Relaxed point defects in AgCd2InS4 (I-42m)

Each is one defect in a periodic cell, named by the atoms that it adds and removes. Nearby atoms may have rearranged, and its site needn't be the most stable one. Unless it was free, the lattice is the bulk crystal's, which may come from another functional.

In in place of one S atom (Ag6Cd12In7S23, charge -3), relaxed in r2SCAN+rVV10:
48
Lattice="2.9326 -8.7977 -5.7302 2.9326 8.7977 -5.7302 8.7977 -2.9326 5.7302" pbc="T T T"
Cd 6.004 -2.733 -8.616
Cd 8.811 -0.225 -8.605
Cd 5.599 2.892 -8.596
S 4.538 -4.289 -7.297
S 7.393 -1.584 -6.864
S 4.258 1.436 -6.839
In 5.665 -6.043 -5.775
Ag 3.028 -2.965 -5.793
In 5.913 -0.003 -5.719
Ag 8.988 -3.032 -5.478
S 7.293 -4.531 -4.411
S 7.379 1.46 -4.353
S 4.487 4.571 -4.366
S 13.133 -4.379 -4.324
S 4.474 -1.454 -4.313
In 4.102 -7.634 -4.217
S 10.412 -1.384 -4.229
Cd 5.96 3.05 -2.98
Cd 8.674 -5.919 -2.851
Cd 5.884 -3.072 -2.937
Cd 8.8 0 -2.852
Cd 3.038 0.083 -2.918
Cd 11.664 3.023 -2.797
Cd 11.777 -2.921 -2.746
S 4.484 1.623 -1.573
S 4.306 -4.42 -1.483
S 7.353 -1.552 -1.466
S 1.587 -1.442 -1.489
S 10.272 -10.133 -1.428
S 7.335 -7.475 -1.394
S 10.201 -4.423 -1.427
S 10.182 1.553 -1.367
S 7.421 4.421 -1.421
Ag 11.514 5.636 -0.322
Ag 5.808 0.031 -0.169
Ag 5.891 -5.839 -0.138
In 3.058 -2.858 -0.063
In 8.801 -2.949 -0.027
In 8.884 -8.701 0.071
In 8.705 2.934 0.094
Ag 11.615 0.16 0.185
S 10.189 -7.128 1.435
S 7.338 -4.379 1.356
S 4.561 -1.551 1.361
S 10.158 -1.505 1.441
S 7.256 1.442 1.406
Cd 5.978 -2.91 2.89
Cd 8.833 0.131 2.878

In in place of one S atom (Ag6Cd12In7S23, charge +2, atomic moments summing to 0.6 μB), relaxed in r2SCAN+rVV10:
48
Lattice="2.9326 -8.7977 -5.7302 2.9326 8.7977 -5.7302 8.7977 -2.9326 5.7302" pbc="T T T"
Cd 5.847 -2.966 -8.7
Cd 9.104 -0.342 -8.181
Cd 5.46 3.197 -8.054
S 4.445 -4.378 -7.175
S 7.172 -1.428 -7.183
S 4.29 1.31 -7.047
In 5.916 -5.862 -5.807
Ag 2.989 -2.871 -5.785
Ag 8.746 -2.878 -5.804
In 5.856 -0.001 -5.65
In 11.733 0.074 -5.638
In 3.471 -7.133 -4.751
S 7.306 -4.418 -4.374
S 10.266 -1.418 -4.37
S 4.459 4.458 -4.389
S 13.058 -4.473 -4.322
S 4.422 -1.449 -4.299
S 7.323 1.457 -4.346
Cd 8.805 -5.836 -2.931
Cd 11.616 -2.955 -2.9
Cd 5.885 -2.943 -2.902
Cd 8.791 0.014 -2.871
Cd 2.991 0.113 -2.939
Cd 5.916 2.998 -2.913
S 4.444 1.54 -1.474
S 10.246 1.547 -1.464
S 7.407 -7.304 -1.374
S 10.207 -4.398 -1.408
S 4.406 -4.333 -1.353
S 1.635 -1.456 -1.445
S 7.369 -1.507 -1.448
S 7.378 4.447 -1.438
S 10.335 -10.115 -1.336
Ag 11.366 5.324 -0.436
Ag 5.908 0.027 -0.112
In 8.723 2.899 -0.067
In 8.823 -2.897 -0.039
Ag 11.702 0.064 -0.029
Ag 5.901 -5.838 0.052
In 3.013 -2.856 0.077
S 10.336 -7.319 1.428
S 7.41 -4.328 1.398
S 10.231 -1.455 1.374
S 4.471 -1.408 1.428
S 7.325 1.489 1.365
Cd 8.854 0.095 2.782
Cd 8.832 -5.795 2.857
Cd 5.961 -2.915 2.871

In in place of one S atom (Ag6Cd12In7S23, charge -2, atomic moments summing to 0.5 μB), relaxed in r2SCAN+rVV10:
48
Lattice="2.9326 -8.7977 -5.7302 2.9326 8.7977 -5.7302 8.7977 -2.9326 5.7302" pbc="T T T"
Cd 5.998 -2.745 -8.598
Cd 8.813 -0.232 -8.626
Cd 5.574 2.889 -8.613
S 4.533 -4.298 -7.286
S 7.393 -1.57 -6.873
S 4.277 1.438 -6.845
In 5.69 -6.018 -5.754
Ag 3.024 -2.966 -5.794
In 5.912 -0.008 -5.703
Ag 8.976 -3.026 -5.486
S 7.301 -4.515 -4.387
S 7.382 1.463 -4.352
S 4.487 4.564 -4.353
S 13.121 -4.398 -4.314
S 4.462 -1.458 -4.31
In 4.095 -7.635 -4.236
S 10.408 -1.386 -4.229
Cd 5.956 3.035 -2.966
Cd 5.88 -3.058 -2.927
Cd 8.801 0.008 -2.851
Cd 3.04 0.089 -2.916
Cd 8.693 -5.915 -2.849
Cd 11.673 3.036 -2.8
Cd 11.782 -2.913 -2.74
S 4.477 1.621 -1.557
S 4.292 -4.422 -1.491
S 7.359 -1.544 -1.465
S 1.597 -1.442 -1.465
S 10.259 -10.116 -1.428
S 7.343 -7.479 -1.41
S 10.207 -4.414 -1.424
S 10.2 1.553 -1.37
S 7.423 4.419 -1.415
Ag 11.465 5.603 -0.357
Ag 5.818 0.038 -0.162
Ag 5.887 -5.844 -0.142
In 3.055 -2.879 -0.046
In 8.802 -2.945 -0.03
In 8.864 -8.704 0.076
In 8.723 2.934 0.071
Ag 11.626 0.149 0.187
S 4.571 -1.56 1.349
S 10.175 -7.131 1.424
S 7.34 -4.378 1.351
S 10.159 -1.508 1.441
S 7.277 1.462 1.389
Cd 5.976 -2.918 2.889
Cd 8.839 0.134 2.868

In in place of one Ag atom (Ag5Cd12In7S24, charge +2), relaxed in r2SCAN+rVV10:
48
Lattice="2.9326 -8.7977 -5.7302 2.9326 8.7977 -5.7302 8.7977 -2.9326 5.7302" pbc="T T T"
Cd 5.913 -2.959 -8.55
Cd 8.82 -0.065 -8.535
Cd 5.805 2.967 -8.536
S 4.396 -4.406 -7.143
S 7.284 -1.436 -7.106
S 4.433 1.423 -7.123
In 5.881 -5.834 -5.806
Ag 8.74 -2.968 -5.686
In 14.658 -2.93 -5.73
In 5.86 0.005 -5.693
In 11.69 0.031 -5.673
Ag 2.936 2.909 -5.715
In 5.901 5.833 -5.659
S 4.395 -7.328 -4.339
S 7.239 -4.465 -4.303
S 13.189 -4.399 -4.349
S 10.273 -1.457 -4.347
S 4.414 -1.441 -4.314
S 7.313 1.45 -4.333
S 4.414 4.42 -4.322
Cd 8.798 -5.852 -2.882
Cd 5.866 -2.904 -2.855
Cd 8.787 -0.002 -2.878
Cd 2.976 0.051 -2.906
Cd 5.873 2.919 -2.872
Cd 11.672 2.903 -2.917
Cd 8.766 5.801 -2.917
Cd 11.687 -2.873 -2.823
S 10.264 -10.257 -1.399
S 7.382 -7.377 -1.43
S 10.243 -4.379 -1.433
S 4.35 -4.346 -1.414
S 1.468 -1.469 -1.384
S 7.368 -1.487 -1.411
S 4.384 1.485 -1.393
S 10.256 1.475 -1.411
S 7.337 4.39 -1.398
In 8.774 2.902 -0.086
Ag 5.867 -5.868 -0.02
Ag 11.724 -5.83 0.009
In 8.802 -2.938 -0.043
Ag 5.918 0.02 0.01
S 10.248 -7.346 1.399
S 7.366 -4.368 1.37
S 4.396 -1.467 1.402
S 10.23 -1.521 1.387
S 7.395 1.529 1.41
Cd 8.861 0.027 2.794

In in place of one Cd atom (Ag6Cd11In7S24, charge +1), loosely relaxed in r2SCAN+rVV10:
48
Lattice="2.9326 -8.7977 -5.7302 2.9326 8.7977 -5.7302 8.7977 -2.9326 5.7302" pbc="T T T"
Cd 5.853 -2.942 -8.598
Cd 8.832 -0.023 -8.567
In 5.867 2.927 -8.595
S 4.473 1.464 -7.183
S 4.408 -4.425 -7.133
S 7.301 -1.442 -7.146
In 11.725 -0.048 -5.753
Ag 2.943 -8.786 -5.72
In 5.872 -5.824 -5.744
Ag 2.922 -2.937 -5.704
Ag 8.8 -2.938 -5.72
In 5.901 -0.011 -5.719
Ag 2.939 2.934 -5.736
Ag 8.795 2.924 -5.73
In 5.822 5.868 -5.713
S 4.405 -7.262 -4.274
S 7.302 -4.433 -4.309
S 13.179 -4.428 -4.333
S 4.42 -1.418 -4.337
S 10.289 -1.431 -4.315
S 7.295 1.45 -4.322
S 4.423 4.411 -4.317
Cd 8.824 -5.869 -2.869
Cd 11.718 -2.957 -2.897
Cd 5.87 -2.913 -2.896
Cd 2.93 0.021 -2.87
Cd 8.781 0.002 -2.857
Cd 5.86 2.928 -2.837
Cd 11.709 2.95 -2.845
S 10.249 -10.244 -1.423
S 7.384 -7.359 -1.398
S 4.322 -4.401 -1.45
S 10.251 -4.37 -1.398
S 1.499 -1.489 -1.413
S 7.344 -1.505 -1.409
S 4.349 1.497 -1.384
S 10.236 1.49 -1.414
S 7.366 4.373 -1.407
In 8.798 -2.931 -0.013
Ag 5.87 0.007 0.01
In 8.802 2.934 -0.008
S 10.262 -7.416 1.45
S 7.365 -4.383 1.382
S 4.364 -1.508 1.388
S 10.241 -1.497 1.382
S 7.37 1.498 1.396
Cd 8.806 -0.002 2.841
Cd 5.87 -2.949 2.852

Ag in place of one Cd atom (Ag13Cd23In12S48, charge -1), relaxed in r2SCAN+rVV10:
96
Lattice="-8.7977 -8.7977 -5.7302 8.7977 -8.7977 -5.7302 5.8651 -5.8651 11.4605" pbc="T T T"
S 1.478 -16.097 -10.051
Ag -0.005 -14.665 -8.588
S -1.442 -16.145 -7.138
S -4.426 -13.166 -7.129
S 1.44 -13.188 -7.137
In 0.04 -11.758 -5.762
Ag -2.917 -14.675 -5.726
Ag 2.93 -14.655 -5.727
In -5.856 -11.728 -5.74
In 5.862 -11.718 -5.73
Ag -2.934 -8.803 -5.733
Ag 2.941 -8.798 -5.729
S 4.431 -19.034 -4.322
S 1.431 -16.171 -4.327
S -1.431 -13.153 -4.323
S 4.443 -13.165 -4.32
S -4.432 -10.301 -4.319
S 1.432 -10.284 -4.319
S 7.297 -10.293 -4.333
S -1.439 -7.297 -4.322
S 4.437 -7.301 -4.333
Cd 2.923 -17.594 -2.87
Cd 0.001 -14.662 -2.882
Cd 5.869 -14.661 -2.865
Cd -2.928 -11.732 -2.877
Cd 2.93 -11.728 -2.876
Cd 8.798 -11.716 -2.868
Cd -5.899 -8.773 -2.897
Cd 0.001 -8.799 -2.868
Cd -2.953 -5.864 -2.868
Cd 2.952 -5.868 -2.868
Cd 5.892 -8.77 -2.843
S -1.501 -16.091 -1.407
S 4.367 -16.091 -1.418
S -4.368 -13.224 -1.408
S 1.495 -13.227 -1.408
S 7.369 -13.227 -1.407
S -1.499 -10.232 -1.408
S 4.359 -10.237 -1.415
S 10.229 -10.228 -1.404
S -4.371 -7.37 -1.405
S 1.5 -7.362 -1.408
S -1.506 -4.37 -1.407
In 2.96 -20.489 0.026
Ag 0.001 -17.591 0.003
Ag 5.847 -17.596 0.012
In -2.935 -14.657 -0.001
In 2.928 -14.669 -0.003
In 8.793 -14.667 0.006
Ag -0.004 -11.73 0.003
Ag 5.864 -11.728 -0.001
Ag 11.722 -11.724 -0.005
In -2.945 -8.8 -0.01
In 2.94 -8.798 -0.004
In 8.758 -8.773 -0.029
Ag -0.003 -5.868 0.001
S 4.387 -19.092 1.409
S 1.495 -16.09 1.413
S 7.369 -16.098 1.405
S -1.505 -13.225 1.412
S 4.366 -13.23 1.403
S 10.231 -13.228 1.402
S 1.498 -10.227 1.405
S 7.363 -10.243 1.418
S -1.504 -7.369 1.402
S 4.354 -7.357 1.417
S 1.497 -4.364 1.402
Cd 2.963 -17.626 2.839
Cd 8.769 -17.627 2.895
Cd 0.001 -14.661 2.872
Cd 5.862 -14.676 2.867
Cd 11.73 -14.652 2.871
Cd -2.936 -11.725 2.885
Cd 2.934 -11.728 2.864
Cd 8.798 -11.733 2.867
Cd -0.009 -8.802 2.871
Cd 5.866 -8.797 2.86
Cd 2.924 -5.861 2.87
S 4.431 -16.167 4.329
S 10.301 -16.157 4.311
S 1.444 -13.157 4.314
S 7.296 -13.169 4.325
S 13.153 -13.164 4.321
S -1.428 -10.289 4.325
S 4.431 -10.291 4.327
S 10.286 -10.297 4.315
S 1.431 -7.3 4.324
Ag -2.918 -14.647 5.736
In 5.865 -11.734 5.73
Ag 2.927 -8.798 5.739
In -0.03 -11.765 5.756
S 1.427 -10.294 7.129
S 7.299 -10.299 7.138
S 4.43 -7.293 7.136
Cd 5.859 -8.8 8.595
S 7.356 -7.372 10.045
